Relaxed structures: Fm-3m Pd(100) on P21/m HfTe3(001)

6 cells of Pd(100) on 2 of HfTe3(001), with [001] along [010]; the film is strained by +0.9% and +0.9% in the plane and −1.4% along its normal. The learned potential PET-MAD placed the film on the substrate, for up to three pairs of terminations. DFT then relaxed up to 6 Å on each side of the interface, with the rest of the substrate held and the rest of the film rigid, and the same atoms of each slab alone.

The interface (8 Hf, 36 Pd and 24 Te atoms), relaxed in r2SCAN+rVV10:
68
Lattice="3.9303 0 0 0 11.8032 0 0 0 43.2" pbc="T T F"
Te 0.986 0.894 7.337
Te 0.986 6.796 7.337
Te 0.982 3.73 7.367
Te 0.982 9.632 7.367
Hf 2.949 2.304 9.017
Hf 2.949 8.206 9.017
Te 2.948 5.257 10.175
Te 2.948 11.159 10.175
Te 0.983 2.299 11.205
Te 0.983 8.201 11.205
Hf 0.983 5.257 12.354
Hf 0.983 11.158 12.354
Te 2.948 3.837 13.999
Te 2.948 9.739 13.999
Te 2.948 0.747 14.054
Te 2.948 6.649 14.054
Te 0.983 2.324 17.393
Te 0.983 5.136 17.448
Te 0.983 8.226 17.393
Te 0.983 11.037 17.448
Hf 2.948 3.716 19.093
Hf 2.948 9.618 19.093
Te 2.941 6.682 20.153
Te 2.954 0.83 20.306
Te 0.981 3.793 21.299
Te 0.982 9.602 21.268
Hf 0.975 6.736 22.245
Hf 0.989 0.982 22.479
Te 2.934 5.542 23.936
Te 2.949 11.12 23.854
Te 2.984 2.362 24.38
Te 1.022 8.309 24.767
Pd 2.999 0.41 26.21
Pd 1.031 2.362 26.224
Pd 3.005 4.322 26.251
Pd 1.039 6.238 26.286
Pd 2.993 8.287 26.433
Pd 1.031 10.338 26.365
Pd 2.998 2.369 28.188
Pd 1.032 0.432 28.267
Pd 1.035 4.323 28.25
Pd 3.002 6.24 28.265
Pd 1.032 8.268 28.287
Pd 2.998 10.316 28.299
Pd 2.998 0.436 30.199
Pd 1.034 2.377 30.166
Pd 3 4.314 30.188
Pd 1.035 6.295 30.176
Pd 2.998 8.266 30.184
Pd 1.033 10.247 30.183
Pd 1.034 0.404 32.09
Pd 2.999 2.371 32.09
Pd 1.034 4.338 32.09
Pd 2.999 6.306 32.09
Pd 1.034 8.273 32.09
Pd 2.999 10.24 32.09
Pd 2.999 0.404 33.991
Pd 1.033 2.371 33.991
Pd 2.999 4.338 33.991
Pd 1.033 6.305 33.991
Pd 2.999 8.272 33.991
Pd 1.033 10.24 33.991
Pd 1.033 0.403 35.882
Pd 2.998 2.37 35.882
Pd 1.033 4.338 35.882
Pd 2.998 6.305 35.882
Pd 1.033 8.272 35.882
Pd 2.998 10.239 35.882

The slab of P21/m HfTe3(001) alone (8 Hf and 24 Te atoms), relaxed in r2SCAN+rVV10:
32
Lattice="3.9303 0 0 0 11.8032 0 0 0 30.24" pbc="T T F"
Te 0.986 0.894 6.731
Te 0.986 6.796 6.731
Te 0.982 3.73 6.762
Te 0.982 9.632 6.762
Hf 2.949 2.304 8.412
Hf 2.949 8.206 8.412
Te 2.948 5.257 9.57
Te 2.948 11.159 9.57
Te 0.983 2.299 10.6
Te 0.983 8.201 10.6
Hf 0.983 5.257 11.749
Hf 0.983 11.158 11.749
Te 2.948 0.747 13.448
Te 2.948 3.837 13.393
Te 2.948 6.649 13.448
Te 2.948 9.739 13.393
Te 0.983 2.324 16.788
Te 0.983 5.136 16.843
Te 0.983 8.226 16.788
Te 0.983 11.037 16.843
Hf 2.948 3.716 18.487
Hf 2.948 9.618 18.487
Te 2.948 0.769 19.634
Te 2.948 6.671 19.634
Te 0.983 3.715 20.663
Te 0.983 9.617 20.663
Hf 0.983 0.768 21.791
Hf 0.983 6.669 21.791
Te 2.948 2.146 23.523
Te 2.947 5.28 23.507
Te 2.948 8.047 23.523
Te 2.947 11.182 23.507

The strained slab of Fm-3m Pd(100) alone (36 Pd atoms), relaxed in r2SCAN+rVV10:
36
Lattice="3.9303 0 0 0 11.8032 0 0 0 23.04" pbc="T T F"
Pd 3.001 0.412 6.777
Pd 1.036 2.378 6.776
Pd 3.001 4.345 6.776
Pd 1.036 6.312 6.777
Pd 3.001 8.281 6.776
Pd 1.036 10.249 6.776
Pd 1.035 0.411 8.669
Pd 3 2.378 8.669
Pd 1.035 4.344 8.667
Pd 3 6.312 8.667
Pd 1.035 8.28 8.667
Pd 3 10.247 8.668
Pd 2.999 0.409 10.57
Pd 1.034 2.377 10.571
Pd 2.999 4.345 10.57
Pd 1.034 6.312 10.569
Pd 3 8.278 10.569
Pd 1.034 10.245 10.57
Pd 1.034 0.409 12.472
Pd 3 2.376 12.472
Pd 1.034 4.343 12.472
Pd 3 6.311 12.472
Pd 1.034 8.278 12.472
Pd 3 10.245 12.472
Pd 2.999 0.409 14.373
Pd 1.034 2.376 14.373
Pd 2.999 4.343 14.373
Pd 1.034 6.31 14.373
Pd 2.999 8.277 14.373
Pd 1.034 10.245 14.373
Pd 1.034 0.408 16.264
Pd 2.999 2.375 16.264
Pd 1.034 4.343 16.264
Pd 2.999 6.31 16.264
Pd 1.034 8.277 16.264
Pd 2.999 10.244 16.264
